Relaxed structures from a DFT study of O3 adsorbed on bare Ti(0001)

They can include metastable forms and reference structures, such as a clean host or a free molecule. Learned potentials proposed many of the starting structures, and made any amorphous part.

A slab (O3Ti64, net moment 5.7 μB), relaxed in r2SCAN+rVV10 with the first 32 atoms held:
67
Lattice="11.7103 0 0 -5.8552 10.1414 0 0 0 24" pbc="T T F"
Ti 0 1.69 5
Ti 2.928 1.69 5
Ti 5.855 1.69 5
Ti 8.783 1.69 5
Ti -1.464 4.226 5
Ti 1.464 4.226 5
Ti 4.391 4.226 5
Ti 7.319 4.226 5
Ti -2.928 6.761 5
Ti 0 6.761 5
Ti 2.928 6.761 5
Ti 5.855 6.761 5
Ti -4.391 9.296 5
Ti -1.464 9.296 5
Ti 1.464 9.296 5
Ti 4.391 9.296 5
Ti 1.464 0.845 7.313
Ti 4.391 0.845 7.313
Ti 7.319 0.845 7.313
Ti 10.246 0.845 7.313
Ti 0 3.381 7.313
Ti 2.928 3.381 7.313
Ti 5.855 3.381 7.313
Ti 8.783 3.381 7.313
Ti -1.464 5.916 7.313
Ti 1.464 5.916 7.313
Ti 4.391 5.916 7.313
Ti 7.319 5.916 7.313
Ti -2.928 8.451 7.313
Ti 0 8.451 7.313
Ti 2.928 8.451 7.313
Ti 5.855 8.451 7.313
Ti 5.893 1.665 9.714
Ti 8.758 1.669 9.714
Ti 7.327 4.25 9.718
Ti -1.485 9.277 9.718
Ti 1.466 9.329 9.713
Ti 4.421 9.281 9.72
Ti 0.016 1.721 9.777
Ti 2.926 1.717 9.778
Ti -1.425 4.213 9.777
Ti 1.466 4.222 9.806
Ti 4.365 4.221 9.779
Ti 0.03 6.736 9.778
Ti 2.915 6.728 9.778
Ti -2.921 6.758 9.772
Ti 5.849 6.754 9.772
Ti -4.387 9.297 9.773
Ti 4.435 0.835 11.88
Ti 10.213 0.838 11.88
Ti 5.883 3.346 11.877
Ti 8.761 3.348 11.88
Ti 7.318 5.898 11.946
Ti 0.016 8.486 11.879
Ti 2.915 8.483 11.875
Ti 5.841 8.456 11.95
Ti 7.325 0.841 11.956
Ti 1.467 0.869 12.023
Ti -1.438 5.901 12.021
Ti 4.37 5.9 12.033
Ti -2.911 8.458 11.952
Ti 0.035 3.397 12.165
Ti 2.895 3.397 12.161
Ti 1.465 5.875 12.163
O 1.468 2.461 13.062
O -0.06 5.104 13.062
O 2.99 5.101 13.066

A slab (O3Ti64, net moment 7 μB), relaxed in r2SCAN+rVV10 with the first 32 atoms held:
67
Lattice="11.7103 0 0 -5.8552 10.1414 0 0 0 24" pbc="T T F"
Ti 0 1.69 5
Ti 2.93 1.69 5
Ti 5.86 1.69 5
Ti 8.78 1.69 5
Ti -1.46 4.23 5
Ti 1.46 4.23 5
Ti 4.39 4.23 5
Ti 7.32 4.23 5
Ti -2.93 6.76 5
Ti 0 6.76 5
Ti 2.93 6.76 5
Ti 5.86 6.76 5
Ti -4.39 9.3 5
Ti -1.46 9.3 5
Ti 1.46 9.3 5
Ti 4.39 9.3 5
Ti 1.46 0.84 7.31
Ti 4.39 0.84 7.31
Ti 7.32 0.84 7.31
Ti 10.25 0.84 7.31
Ti 0 3.38 7.31
Ti 2.93 3.38 7.31
Ti 5.86 3.38 7.31
Ti 8.78 3.38 7.31
Ti -1.46 5.92 7.31
Ti 1.46 5.92 7.31
Ti 4.39 5.92 7.31
Ti 7.32 5.92 7.31
Ti -2.93 8.45 7.31
Ti 0 8.45 7.31
Ti 2.93 8.45 7.31
Ti 5.86 8.45 7.31
Ti 5.857 1.716 9.685
Ti -1.472 4.214 9.742
Ti 1.483 4.213 9.74
Ti 4.415 4.212 9.686
Ti 7.295 4.211 9.69
Ti -2.939 6.746 9.742
Ti -0.002 6.759 9.695
Ti 2.945 6.756 9.741
Ti -1.456 9.314 9.742
Ti 1.474 9.307 9.742
Ti 0.005 1.677 9.782
Ti 2.94 1.693 9.814
Ti 8.777 1.695 9.81
Ti 5.861 6.751 9.813
Ti -4.396 9.3 9.782
Ti 4.405 9.298 9.784
Ti 0.002 3.379 11.945
Ti -1.423 5.934 11.887
Ti 1.428 5.936 11.881
Ti -2.922 8.447 11.939
Ti 0.007 8.405 11.884
Ti 7.324 0.749 12.021
Ti 1.457 0.838 12.005
Ti 4.381 0.75 12.031
Ti 10.255 0.841 12.001
Ti 2.842 3.417 12.028
Ti 8.866 3.424 12.024
Ti 4.316 5.97 12.024
Ti 7.395 5.967 12.03
Ti 2.933 8.451 11.951
Ti 5.86 8.461 12.004
Ti 5.854 3.379 12.367
O 5.854 1.613 12.988
O 4.324 4.263 12.988
O 7.381 4.262 12.994

A slab (O3Ti64, net moment 9.8 μB), relaxed in rev-vdW-DF2 with the first 32 atoms held:
67
Lattice="11.6682 0 0 -5.8341 10.1049 0 0 0 23.9136" pbc="T T F"
Ti 0 1.684 4.982
Ti 2.917 1.684 4.982
Ti 5.834 1.684 4.982
Ti 8.751 1.684 4.982
Ti -1.459 4.211 4.982
Ti 1.459 4.211 4.982
Ti 4.375 4.211 4.982
Ti 7.293 4.211 4.982
Ti -2.917 6.737 4.982
Ti 0 6.737 4.982
Ti 2.917 6.737 4.982
Ti 5.834 6.737 4.982
Ti -4.375 9.262 4.982
Ti -1.459 9.262 4.982
Ti 1.459 9.262 4.982
Ti 4.375 9.262 4.982
Ti 1.459 0.842 7.287
Ti 4.375 0.842 7.287
Ti 7.293 0.842 7.287
Ti 10.209 0.842 7.287
Ti 0 3.369 7.287
Ti 2.918 3.369 7.287
Ti 5.834 3.369 7.287
Ti 8.751 3.369 7.287
Ti -1.459 5.895 7.287
Ti 1.459 5.895 7.287
Ti 4.375 5.895 7.287
Ti 7.293 5.895 7.287
Ti -2.917 8.421 7.287
Ti 0 8.421 7.287
Ti 2.918 8.421 7.287
Ti 5.834 8.421 7.287
Ti 5.898 1.647 9.637
Ti 8.666 1.646 9.641
Ti 7.289 4.311 9.631
Ti -1.549 9.216 9.631
Ti 4.448 9.222 9.629
Ti 1.449 9.356 9.641
Ti -0.012 1.738 9.705
Ti 2.911 1.741 9.704
Ti -1.423 4.189 9.702
Ti 1.454 4.213 9.744
Ti 4.324 4.189 9.704
Ti 0.036 6.717 9.702
Ti 2.866 6.719 9.705
Ti -2.953 6.758 9.666
Ti 5.846 6.751 9.66
Ti -4.382 9.244 9.66
Ti 4.46 0.823 11.75
Ti 5.892 3.304 11.749
Ti 10.121 0.827 11.752
Ti 8.692 3.304 11.754
Ti 5.832 8.422 11.842
Ti 0.025 8.504 11.754
Ti 2.886 8.505 11.751
Ti 1.458 0.826 11.882
Ti -1.478 5.906 11.882
Ti 4.389 5.903 11.884
Ti 7.288 5.893 11.853
Ti -2.918 8.425 11.854
Ti 7.285 0.846 12.026
Ti 0.012 3.376 12.134
Ti 2.908 3.373 12.142
Ti 1.458 5.88 12.133
O 1.458 2.41 12.969
O -0.107 5.114 12.965
O 3.017 5.111 12.969

A slab (O3Ti64, net moment 3 μB), relaxed in vdW-DF2 with the first 32 atoms held:
67
Lattice="11.8977 0 0 -5.9488 10.3037 0 0 0 24.384" pbc="T T F"
Ti 0 1.717 5.08
Ti 2.975 1.717 5.08
Ti 5.949 1.717 5.08
Ti 8.924 1.717 5.08
Ti -1.487 4.294 5.08
Ti 1.487 4.294 5.08
Ti 4.461 4.294 5.08
Ti 7.436 4.294 5.08
Ti -2.975 6.869 5.08
Ti 0 6.869 5.08
Ti 2.975 6.869 5.08
Ti 5.949 6.869 5.08
Ti -4.461 9.445 5.08
Ti -1.487 9.445 5.08
Ti 1.487 9.445 5.08
Ti 4.461 9.445 5.08
Ti 1.487 0.859 7.43
Ti 4.461 0.859 7.43
Ti 7.436 0.859 7.43
Ti 10.41 0.859 7.43
Ti 0 3.435 7.43
Ti 2.975 3.435 7.43
Ti 5.949 3.435 7.43
Ti 8.924 3.435 7.43
Ti -1.487 6.011 7.43
Ti 1.487 6.011 7.43
Ti 4.461 6.011 7.43
Ti 7.436 6.011 7.43
Ti -2.975 8.586 7.43
Ti 0 8.586 7.43
Ti 2.975 8.586 7.43
Ti 5.949 8.586 7.43
Ti 6.003 1.686 9.821
Ti 8.854 1.686 9.823
Ti 7.434 4.377 9.826
Ti -3.007 6.888 9.848
Ti 5.963 6.882 9.844
Ti -4.466 9.426 9.844
Ti -1.562 9.405 9.826
Ti 4.524 9.409 9.825
Ti 1.48 9.521 9.823
Ti -0.01 1.768 9.896
Ti 2.971 1.77 9.896
Ti -1.452 4.271 9.894
Ti 1.484 4.295 9.923
Ti 4.414 4.27 9.896
Ti 0.037 6.851 9.894
Ti 2.926 6.852 9.896
Ti 4.539 0.846 11.993
Ti 10.331 0.849 11.994
Ti 5.999 3.374 11.993
Ti 8.875 3.373 11.996
Ti 0.029 8.659 11.996
Ti 2.943 8.66 11.994
Ti 1.489 0.832 12.117
Ti -1.513 6.026 12.117
Ti 4.486 6.022 12.119
Ti 7.435 6.005 12.076
Ti -2.971 8.59 12.077
Ti 5.947 8.587 12.067
Ti 7.43 0.862 12.191
Ti 0.006 3.437 12.389
Ti 2.973 3.435 12.396
Ti 1.488 6.004 12.389
O 1.488 2.452 13.213
O -0.111 5.216 13.209
O 3.081 5.213 13.214
